Relaxed surfaces of LuLiO2 (I41/amd)

Miller indices refer to the conventional cell with roughly a = 4.4 Å, c = 10.0 Å. A slab's termination, or an adsorbate's site, needn't be the most stable one. Unless it was free, the lattice is the bulk crystal's, which may come from another functional.

A (001) slab (6 Li, 6 Lu and 12 O atoms), relaxed in r2SCAN:
24
Lattice="4.3555 0 0 0 4.3555 0 0 0 28.2125" pbc="T T F"
O 0 0 7.868
Lu 0 2.178 7.906
Li 2.178 0 8.072
O 2.178 2.178 8.108
Li 0 0 10.004
O 0 2.178 10.033
Lu 2.178 2.178 10.36
O 2.178 0 10.553
O 2.178 2.178 12.592
Lu 2.178 0 12.834
Li 0 2.178 12.918
O 0 0 13.146
O 2.178 0 15.067
Li 2.178 2.178 15.294
Lu 0 0 15.378
O 0 2.178 15.621
O 0 0 17.659
Lu 0 2.178 17.853
Li 2.178 0 18.209
O 2.178 2.178 18.18
Li 0 0 20.141
O 0 2.178 20.105
O 2.178 0 20.345
Lu 2.178 2.178 20.306

A (101) slab (6 Li, 6 Lu and 12 O atoms), relaxed in r2SCAN:
24
Lattice="4.3555 0 0 -2.1778 5.445 0 0 0 26.218" pbc="T T F"
O 2.178 1.768 7.808
Li 0 1.755 7.919
Lu 2.178 3.635 8.716
O 0 3.828 8.835
O 0 0.336 9.453
Lu 2.178 0.52 9.545
O 2.178 2.634 10.548
Li 0 2.884 10.679
Li 2.178 5.148 11.613
O 0 5.357 11.696
Lu 2.178 1.949 12.617
O 0 2.185 12.706
O 2.178 4.023 13.512
Lu 0 4.26 13.601
O 2.178 0.851 14.522
Li 0 1.06 14.605
Li 2.178 3.325 15.539
O 0 3.575 15.67
Lu 2.178 0.243 16.673
O 0 0.428 16.765
O 2.178 2.381 17.383
Lu 0 2.574 17.502
Li 2.178 4.454 18.299
O 0 4.441 18.41

A (100) slab (10 Li, 10 Lu and 20 O atoms), relaxed in r2SCAN:
40
Lattice="4.3555 0 0 0 9.981 0 0 0 23.9511" pbc="T T F"
O 2.178 0.283 7.63
O 0 2.213 7.63
Lu 2.178 2.562 7.668
O 2.178 4.721 7.674
Li 0 5.114 7.727
Li 2.178 7.363 7.727
O 0 7.755 7.674
Lu 0 9.914 7.668
Li 2.178 0.18 9.752
Li 0 2.315 9.752
O 2.178 2.641 9.77
Lu 2.178 4.991 9.807
O 0 5.263 9.842
O 2.178 7.214 9.842
Lu 0 7.485 9.807
O 0 9.835 9.77
Lu 0 0.015 11.976
O 2.178 0.238 11.976
O 0 2.257 11.976
Lu 2.178 2.48 11.976
O 2.178 4.653 11.976
Li 0 4.864 11.976
Li 2.178 7.612 11.976
O 0 7.823 11.976
Lu 2.178 4.991 14.144
O 0 5.263 14.109
O 2.178 7.214 14.109
Lu 0 7.485 14.144
Li 2.178 0.18 14.199
Li 0 2.315 14.199
O 2.178 2.641 14.181
O 0 9.835 14.181
Li 0 5.114 16.224
Li 2.178 7.363 16.224
O 2.178 0.283 16.321
O 0 2.213 16.321
Lu 2.178 2.562 16.283
O 2.178 4.721 16.277
O 0 7.755 16.277
Lu 0 9.914 16.283
